Relaxed point defects in Cu3Sn (Cmcm)

Each is one defect in a periodic cell, named by the atoms that it adds and removes. Nearby atoms may have rearranged, and its site needn't be the most stable one. Unless it was free, the lattice is the bulk crystal's, which may come from another functional.

One Cu vacancy (Cu95Sn32), relaxed in r2SCAN:
127
Lattice="-2.7327 19.1957 0 8.198 -19.1957 8.5592 8.198 -19.1957 -8.5592" pbc="T T T"
Cu 8.201 -17.751 -7.489
Cu 6.826 -10.349 -7.489
Cu 6.827 -5.545 -7.489
Sn 5.46 -3.172 -7.489
Cu 9.496 -18.454 -5.35
Sn 8.209 -11.247 -5.353
Cu 4.047 -4.065 -5.361
Cu 6.859 -4.064 -5.355
Cu 5.461 -1.445 -5.35
Sn 8.204 -16.017 -5.347
Cu 6.845 -13.651 -5.347
Cu 5.47 -11.013 -5.344
Cu 6.865 -8.858 -5.346
Sn 8.187 -6.458 -5.338
Cu 5.45 -6.223 -5.338
Cu 4.165 0.752 -5.35
Cu 12.262 -24.761 -3.18
Cu 10.923 -22.53 -3.222
Cu 9.495 -19.968 -3.205
Cu 8.202 -17.767 -3.21
Sn 10.934 -17.563 -3.21
Cu 6.804 -15.143 -3.208
Cu 9.603 -15.144 -3.209
Cu 8.204 -12.982 -3.207
Sn 5.47 -12.729 -3.209
Cu 6.827 -10.316 -3.204
Cu 9.576 -10.324 -3.207
Cu 8.202 -8.116 -3.178
Sn 5.462 -7.942 -3.215
Cu 4.064 -5.565 -3.239
Cu 6.821 -5.554 -3.186
Cu 2.725 -3.335 -3.197
Sn 5.446 -3.201 -3.228
Cu 4.166 -0.758 -3.211
Sn 2.736 1.632 -3.209
Cu 1.378 8.872 -3.212
Cu 13.668 -30.209 -1.075
Cu 12.273 -28.029 -1.073
Cu 13.648 -25.419 -1.082
Cu 12.245 -23.26 -1.058
Sn 10.929 -20.848 -1.054
Cu 9.493 -18.465 -1.071
Cu 12.363 -18.443 -1.07
Sn 8.204 -16.024 -1.069
Cu 10.936 -15.857 -1.071
Cu 9.557 -13.654 -1.071
Cu 6.846 -13.649 -1.068
Sn 8.198 -11.231 -1.064
Cu 5.47 -11.004 -1.075
Cu 4.082 -8.844 -1.07
Cu 6.84 -8.819 -1.053
Cu 5.441 -6.196 -1.073
Cu 4.074 -4.054 -1.066
Cu 6.851 -4.039 -1.094
Sn 2.731 -1.647 -1.071
Cu 5.463 -1.475 -1.064
Cu 1.298 0.742 -1.069
Cu 4.173 0.732 -1.067
Cu 2.738 3.335 -1.069
Cu 1.363 5.538 -1.071
Sn 0.011 7.949 -1.067
Sn -0.011 12.738 -1.082
Cu -1.339 15.131 -1.065
Sn 8.134 -6.408 -0.955
Cu 15.001 -34.343 1.07
Sn 13.666 -31.935 1.07
Sn 13.671 -27.156 1.07
Cu 12.386 -24.745 1.07
Cu 10.922 -22.61 1.07
Cu 9.484 -19.962 1.07
Cu 12.365 -19.934 1.07
Cu 8.19 -17.777 1.07
Sn 10.925 -17.557 1.07
Cu 6.803 -15.144 1.07
Cu 9.599 -15.142 1.07
Cu 8.201 -12.985 1.07
Sn 5.463 -12.731 1.07
Cu 6.785 -10.322 1.07
Cu 9.598 -10.344 1.07
Cu 8.215 -8.204 1.07
Sn 5.482 -7.849 1.07
Cu 4.038 -5.547 1.07
Cu 2.746 -3.317 1.07
Sn 5.525 -3.302 1.07
Cu 1.297 -0.751 1.07
Cu 4.188 -0.819 1.07
Sn 2.743 1.627 1.07
Cu 1.404 4.048 1.07
Cu 0.003 6.206 1.07
Cu 1.419 8.905 1.07
Cu 0.001 11.024 1.07
Sn 8.134 -6.408 3.095
Cu 12.273 -28.029 3.212
Sn 10.929 -20.848 3.194
Cu 9.493 -18.465 3.211
Sn 8.204 -16.024 3.209
Cu 10.936 -15.857 3.211
Cu 9.557 -13.654 3.211
Cu 6.846 -13.649 3.208
Sn 8.198 -11.231 3.204
Cu 5.47 -11.004 3.215
Cu 4.082 -8.844 3.21
Cu 6.84 -8.819 3.192
Cu 5.441 -6.196 3.213
Cu 4.074 -4.054 3.206
Cu 6.851 -4.039 3.233
Sn 2.731 -1.647 3.211
Cu 5.463 -1.475 3.204
Cu 4.173 0.732 3.207
Cu 2.738 3.335 3.209
Cu 1.363 5.538 3.211
Cu 9.495 -19.968 5.345
Cu 8.202 -17.767 5.35
Cu 6.804 -15.143 5.348
Cu 9.603 -15.144 5.348
Cu 8.204 -12.982 5.347
Sn 5.47 -12.729 5.349
Cu 6.827 -10.316 5.344
Cu 8.202 -8.116 5.317
Cu 6.821 -5.554 5.326
Sn 5.462 -7.942 5.355
Sn 5.446 -3.201 5.368
Cu 4.166 -0.758 5.351
Sn 8.204 -16.017 7.487
Cu 6.845 -13.651 7.487
Cu 6.865 -8.858 7.486
Cu 5.461 -1.445 7.49

One Sn vacancy (Cu96Sn31), relaxed in r2SCAN:
127
Lattice="-2.7327 19.1957 0 8.198 -19.1957 8.5592 8.198 -19.1957 -8.5592" pbc="T T T"
Cu 8.198 -17.737 -7.484
Cu 6.82 -10.326 -7.478
Cu 6.869 -5.491 -7.474
Sn 5.48 -3.176 -7.494
Sn 10.981 -25.608 -5.365
Cu 5.468 -6.203 -5.355
Cu 9.477 -18.459 -5.348
Sn 8.197 -16.032 -5.339
Cu 6.846 -13.66 -5.337
Sn 8.204 -11.247 -5.337
Cu 5.466 -10.979 -5.337
Cu 6.865 -8.826 -5.341
Cu 4.127 -4.029 -5.344
Cu 6.875 -4.038 -5.347
Cu 5.449 -1.462 -5.347
Cu 4.12 0.697 -5.349
Cu 12.312 -24.721 -3.201
Cu 10.961 -22.517 -3.2
Cu 9.476 -19.963 -3.202
Cu 8.194 -17.779 -3.205
Sn 10.935 -17.581 -3.202
Cu 6.81 -15.154 -3.192
Cu 9.597 -15.159 -3.194
Cu 8.209 -12.994 -3.199
Sn 5.473 -12.726 -3.202
Cu 6.825 -10.305 -3.198
Cu 9.59 -10.316 -3.198
Cu 8.212 -8.119 -3.202
Sn 5.475 -7.918 -3.2
Cu 4.102 -5.534 -3.208
Cu 6.861 -5.528 -3.209
Cu 2.776 -3.351 -3.179
Sn 5.489 -3.2 -3.197
Cu 4.157 -0.776 -3.214
Sn 2.733 1.62 -3.195
Cu 1.387 8.896 -3.204
Cu 13.676 -30.188 -1.063
Cu 12.282 -28.022 -1.062
Cu 12.31 -23.208 -1.094
Sn 10.932 -20.853 -1.07
Cu 9.485 -18.52 -1.055
Cu 12.37 -18.474 -1.065
Cu 10.939 -15.869 -1.06
Cu 6.857 -13.659 -1.061
Cu 9.554 -13.672 -1.06
Sn 8.209 -11.237 -1.061
Cu 5.477 -10.986 -1.061
Cu 4.094 -8.826 -1.05
Cu 5.484 -6.175 -1.074
Sn 2.744 -1.652 -1.058
Cu 1.29 0.702 -1.068
Cu 4.187 0.687 -1.06
Cu 2.738 3.341 -1.06
Cu 1.363 5.538 -1.064
Sn 0.013 7.958 -1.062
Cu -1.318 15.16 -1.077
Sn 10.931 -25.594 -1.043
Cu 13.669 -25.389 -1.028
Sn 8.204 -16.063 -1.042
Cu 6.863 -8.81 -1.045
Sn 2.783 -6.411 -1.01
Cu 4.168 -3.985 -0.99
Cu 6.802 -3.986 -0.983
Cu 5.47 -1.566 -1.023
Cu 15.003 -34.355 1.075
Sn 13.67 -31.928 1.081
Sn 13.668 -27.118 1.081
Cu 12.263 -24.674 1.084
Cu 10.854 -22.498 1.074
Cu 9.494 -20.133 1.084
Cu 12.381 -19.941 1.074
Cu 8.211 -17.911 1.082
Sn 10.911 -17.599 1.073
Cu 9.61 -15.152 1.077
Cu 6.798 -15.145 1.08
Cu 8.207 -12.99 1.08
Sn 5.469 -12.735 1.079
Cu 6.822 -10.324 1.08
Cu 9.593 -10.32 1.082
Cu 8.214 -8.152 1.088
Sn 5.478 -7.901 1.112
Cu 4.225 -5.418 1.092
Cu 6.751 -5.429 1.084
Cu 2.837 -3.275 1.069
Cu 5.476 -3.175 1.103
Cu 4.192 -0.904 1.074
Cu 1.283 -0.739 1.075
Sn 2.759 1.609 1.07
Cu 1.403 4.038 1.077
Cu 0.008 6.207 1.079
Cu 1.405 8.87 1.08
Cu 0.01 11.034 1.086
Cu 4.078 -3.952 3.147
Cu 12.259 -27.979 3.221
Sn 10.878 -20.964 3.211
Cu 9.514 -18.521 3.216
Sn 8.208 -16.066 3.2
Cu 10.939 -15.873 3.214
Cu 6.854 -13.669 3.22
Cu 9.556 -13.675 3.219
Sn 8.215 -11.247 3.221
Cu 5.477 -11.005 3.223
Cu 4.078 -8.85 3.215
Cu 6.887 -8.845 3.217
Sn 8.135 -6.329 3.196
Cu 5.5 -6.016 3.244
Sn 2.731 -1.632 3.215
Cu 5.444 -1.523 3.172
Cu 4.18 0.71 3.214
Cu 2.738 3.319 3.218
Cu 1.368 5.529 3.22
Sn 5.554 -3.266 5.225
Cu 9.507 -20.01 5.341
Cu 9.603 -15.155 5.35
Sn 5.473 -7.919 5.338
Cu 8.207 -17.81 5.351
Cu 6.808 -15.157 5.35
Cu 8.207 -12.997 5.358
Sn 5.472 -12.734 5.36
Cu 6.831 -10.311 5.361
Cu 8.207 -8.103 5.355
Cu 6.87 -5.578 5.41
Cu 4.188 -0.802 5.352
Sn 8.207 -16.03 7.489
Cu 6.847 -13.655 7.496
Cu 6.866 -8.817 7.495
Cu 5.462 -1.515 7.47
